Relaxed structures from a DFT study of interstitial H next to interstitial H in WSe2 (P63/mmc); 2H polytype, at the measured lattice

They can include metastable forms, forms that only their symmetry keeps from distorting, and reference structures, such as a clean host or a free molecule. Many lattices were held, and may come from another functional. Learned potentials proposed many of the starting structures, and made any amorphous part.

A supercell with the defect (2 H, 48 Se and 24 W atoms), relaxed in r2SCAN:
74
Lattice="-9.846 5.6846 0 -9.846 -5.6846 0 3.282 0 12.96" pbc="T T T"
H -8.487 3.085 0.025
Se -8.197 -4.738 1.601
Se -13.118 -1.894 1.602
Se -9.836 -1.9 1.604
Se -6.556 -1.902 1.601
Se -3.278 -1.894 1.603
Se -14.757 0.945 1.604
Se -11.48 0.945 1.601
Se -8.2 0.903 1.629
Se -4.915 0.946 1.6
Se -1.637 0.948 1.602
Se -9.874 3.809 1.633
Se -6.516 3.811 1.628
W -9.838 -3.792 3.269
W -6.552 -3.791 3.269
W -11.477 -0.951 3.268
W -8.192 -0.968 3.284
W -14.741 -0.94 3.286
W -4.916 -0.949 3.268
W -1.649 -0.937 3.283
W -13.119 1.896 3.269
W -9.838 1.892 3.269
W -6.553 1.893 3.267
W -3.272 1.897 3.269
W -8.193 4.739 3.268
Se -8.196 -4.74 4.933
Se -13.11 -1.899 4.943
Se -9.843 -1.902 4.939
Se -6.548 -1.903 4.941
Se -3.283 -1.896 4.94
Se -11.477 0.947 4.932
Se -8.196 0.943 4.936
Se -4.916 0.948 4.931
Se -14.758 0.955 4.941
Se -1.635 0.955 4.941
Se -9.839 3.792 4.934
Se -6.552 3.789 4.936
Se -9.846 -3.788 8.021
Se -6.58 -3.782 8.018
Se -8.216 -0.954 8.019
Se -1.646 -0.955 8.019
Se -14.779 -0.942 8.025
Se -11.497 -0.948 8.027
Se -4.932 -0.943 8.029
Se -13.131 1.903 8.02
Se -9.865 1.898 8.018
Se -6.575 1.894 8.024
Se -3.288 1.894 8.026
Se -8.212 4.737 8.028
W -8.212 -4.736 9.692
W -13.137 -1.891 9.691
W -9.855 -1.896 9.691
W -6.576 -1.894 9.691
W -3.29 -1.892 9.691
W -11.497 0.95 9.691
W -8.233 0.94 9.674
W -4.935 0.946 9.693
W -1.633 0.936 9.677
W -14.782 0.968 9.675
W -9.856 3.788 9.691
W -6.576 3.791 9.693
Se -14.775 -0.902 11.33
Se -6.613 1.873 11.333
Se -3.253 1.877 11.327
Se -9.851 -3.791 11.357
Se -6.572 -3.784 11.358
Se -11.495 -0.945 11.358
Se -8.216 -0.945 11.357
Se -4.931 -0.946 11.36
Se -1.645 -0.949 11.358
Se -13.138 1.9 11.356
Se -9.857 1.894 11.357
Se -8.213 4.738 11.36
H -4.636 2.603 12.936

A supercell with the defect (2 H, 48 Se and 24 W atoms), relaxed in HSE06:
74
Lattice="-9.846 5.6846 0 -9.846 -5.6846 0 3.282 0 12.96" pbc="T T T"
H -8.494 3.085 0.016
Se -8.199 -4.739 1.619
Se -13.121 -1.895 1.621
Se -9.837 -1.901 1.622
Se -6.558 -1.902 1.62
Se -3.28 -1.895 1.621
Se -14.758 0.944 1.622
Se -11.482 0.944 1.62
Se -8.201 0.904 1.643
Se -4.915 0.945 1.617
Se -1.639 0.947 1.621
Se -9.874 3.807 1.648
Se -6.52 3.81 1.642
W -9.84 -3.793 3.274
W -6.554 -3.793 3.274
W -11.479 -0.952 3.274
W -8.195 -0.967 3.289
W -14.745 -0.941 3.291
W -4.918 -0.95 3.274
W -1.65 -0.939 3.289
W -13.121 1.895 3.275
W -9.839 1.891 3.273
W -6.554 1.892 3.271
W -3.274 1.896 3.275
W -8.195 4.737 3.272
Se -8.198 -4.742 4.926
Se -13.112 -1.899 4.936
Se -9.844 -1.902 4.932
Se -6.55 -1.905 4.933
Se -3.285 -1.897 4.934
Se -11.478 0.946 4.925
Se -8.197 0.943 4.928
Se -4.918 0.947 4.925
Se -14.76 0.954 4.935
Se -1.637 0.954 4.934
Se -9.841 3.79 4.927
Se -6.555 3.787 4.928
Se -9.844 -3.787 8.028
Se -6.577 -3.781 8.026
Se -8.214 -0.954 8.026
Se -1.645 -0.954 8.025
Se -14.777 -0.942 8.032
Se -11.495 -0.946 8.034
Se -4.931 -0.943 8.035
Se -13.129 1.904 8.027
Se -9.863 1.9 8.026
Se -6.573 1.896 8.03
Se -3.287 1.896 8.033
Se -8.21 4.739 8.034
W -8.21 -4.734 9.687
W -13.134 -1.89 9.686
W -9.853 -1.894 9.686
W -6.574 -1.893 9.686
W -3.287 -1.891 9.686
W -8.229 0.942 9.669
W -4.933 0.947 9.687
W -1.633 0.938 9.672
W -14.779 0.968 9.671
W -11.495 0.951 9.686
W -9.853 3.789 9.686
W -6.574 3.792 9.688
Se -9.849 -3.79 11.339
Se -6.569 -3.784 11.342
Se -14.774 -0.904 11.315
Se -11.492 -0.944 11.342
Se -8.214 -0.943 11.338
Se -4.929 -0.946 11.341
Se -1.643 -0.947 11.34
Se -13.136 1.901 11.338
Se -9.853 1.895 11.339
Se -6.608 1.875 11.317
Se -3.254 1.878 11.311
Se -8.211 4.74 11.342
H -4.642 2.599 12.939

A supercell with the defect (2 H, 48 Se and 24 W atoms), relaxed in PBEsol:
74
Lattice="-9.846 5.6846 0 -9.846 -5.6846 0 3.282 0 12.96" pbc="T T T"
H -8.5 3.093 0.021
Se -8.193 -4.737 1.608
Se -13.115 -1.894 1.61
Se -9.831 -1.899 1.612
Se -6.552 -1.901 1.61
Se -3.274 -1.894 1.611
Se -14.754 0.945 1.612
Se -11.476 0.944 1.61
Se -8.195 0.905 1.632
Se -4.909 0.946 1.608
Se -1.632 0.949 1.61
Se -9.868 3.808 1.636
Se -6.514 3.81 1.631
W -9.833 -3.791 3.28
W -6.548 -3.791 3.281
W -11.473 -0.951 3.28
W -8.187 -0.966 3.295
W -14.738 -0.94 3.297
W -4.912 -0.949 3.279
W -1.644 -0.937 3.293
W -13.114 1.896 3.28
W -9.832 1.893 3.277
W -6.549 1.894 3.276
W -3.267 1.898 3.28
W -8.188 4.739 3.276
Se -8.192 -4.741 4.948
Se -11.471 0.948 4.947
Se -8.192 0.945 4.95
Se -4.912 0.948 4.946
Se -9.835 3.792 4.947
Se -6.549 3.789 4.949
Se -13.106 -1.899 4.958
Se -9.837 -1.901 4.955
Se -6.543 -1.902 4.957
Se -3.278 -1.896 4.955
Se -14.753 0.955 4.956
Se -1.631 0.955 4.957
Se -9.851 -3.788 8.005
Se -6.584 -3.783 8.003
Se -8.22 -0.954 8.004
Se -1.651 -0.956 8.003
Se -14.784 -0.945 8.011
Se -11.502 -0.948 8.013
Se -4.937 -0.944 8.013
Se -13.135 1.902 8.006
Se -9.869 1.899 8.003
Se -6.58 1.895 8.01
Se -3.293 1.894 8.012
Se -8.216 4.737 8.013
W -8.216 -4.735 9.68
W -13.142 -1.892 9.683
W -9.859 -1.896 9.68
W -6.581 -1.895 9.68
W -3.294 -1.893 9.68
W -11.501 0.95 9.68
W -8.236 0.941 9.664
W -4.94 0.946 9.683
W -1.639 0.936 9.666
W -14.786 0.966 9.665
W -9.861 3.788 9.68
W -6.58 3.79 9.684
Se -9.855 -3.791 11.348
Se -14.78 -0.905 11.327
Se -8.219 -0.945 11.349
Se -13.142 1.899 11.348
Se -9.86 1.895 11.35
Se -6.615 1.874 11.329
Se -3.26 1.877 11.323
Se -6.576 -3.785 11.351
Se -11.498 -0.945 11.352
Se -4.936 -0.948 11.351
Se -1.65 -0.949 11.351
Se -8.218 4.74 11.352
H -4.629 2.587 12.938

A supercell with the defect (2 H, 48 Se and 24 W atoms), relaxed in RPBE:
74
Lattice="-9.846 5.6846 0 -9.846 -5.6846 0 3.282 0 12.96" pbc="T T T"
H -8.491 3.086 0.021
Se -8.196 -4.741 1.581
Se -13.117 -1.897 1.583
Se -9.835 -1.903 1.584
Se -6.556 -1.905 1.581
Se -3.278 -1.897 1.584
Se -14.755 0.942 1.584
Se -11.479 0.942 1.582
Se -8.198 0.898 1.611
Se -4.912 0.943 1.58
Se -1.637 0.945 1.583
Se -9.877 3.806 1.615
Se -6.511 3.81 1.61
W -9.837 -3.795 3.272
W -6.55 -3.794 3.273
W -11.475 -0.954 3.273
W -8.191 -0.972 3.289
W -4.915 -0.952 3.272
W -14.738 -0.942 3.291
W -1.649 -0.939 3.289
W -13.118 1.893 3.274
W -9.836 1.888 3.273
W -6.55 1.89 3.271
W -3.27 1.894 3.273
W -8.191 4.736 3.271
Se -8.195 -4.744 4.959
Se -13.108 -1.903 4.971
Se -9.842 -1.906 4.967
Se -6.547 -1.907 4.97
Se -3.283 -1.9 4.969
Se -11.475 0.943 4.96
Se -8.194 0.94 4.963
Se -4.914 0.944 4.96
Se -14.757 0.953 4.97
Se -1.634 0.952 4.97
Se -9.838 3.788 4.961
Se -6.551 3.786 4.963
Se -9.846 -3.784 7.992
Se -6.581 -3.779 7.991
Se -8.218 -0.952 7.99
Se -1.648 -0.953 7.989
Se -14.78 -0.94 7.997
Se -11.499 -0.944 7.999
Se -4.934 -0.941 8
Se -13.133 1.906 7.993
Se -9.866 1.903 7.989
Se -6.577 1.898 7.997
Se -3.289 1.897 7.999
Se -8.213 4.741 8.001
W -8.213 -4.732 9.688
W -13.138 -1.888 9.687
W -9.857 -1.892 9.687
W -6.578 -1.891 9.687
W -3.291 -1.889 9.687
W -8.235 0.942 9.669
W -4.936 0.949 9.688
W -1.633 0.939 9.671
W -14.783 0.972 9.671
W -11.498 0.954 9.687
W -9.858 3.791 9.687
W -6.577 3.794 9.689
Se -14.776 -0.897 11.349
Se -3.252 1.878 11.344
Se -9.851 -3.787 11.377
Se -6.573 -3.78 11.379
Se -11.496 -0.942 11.379
Se -8.218 -0.942 11.376
Se -4.932 -0.943 11.379
Se -1.646 -0.946 11.377
Se -13.139 1.903 11.375
Se -9.856 1.897 11.377
Se -6.615 1.874 11.35
Se -8.215 4.741 11.38
H -4.638 2.596 12.939
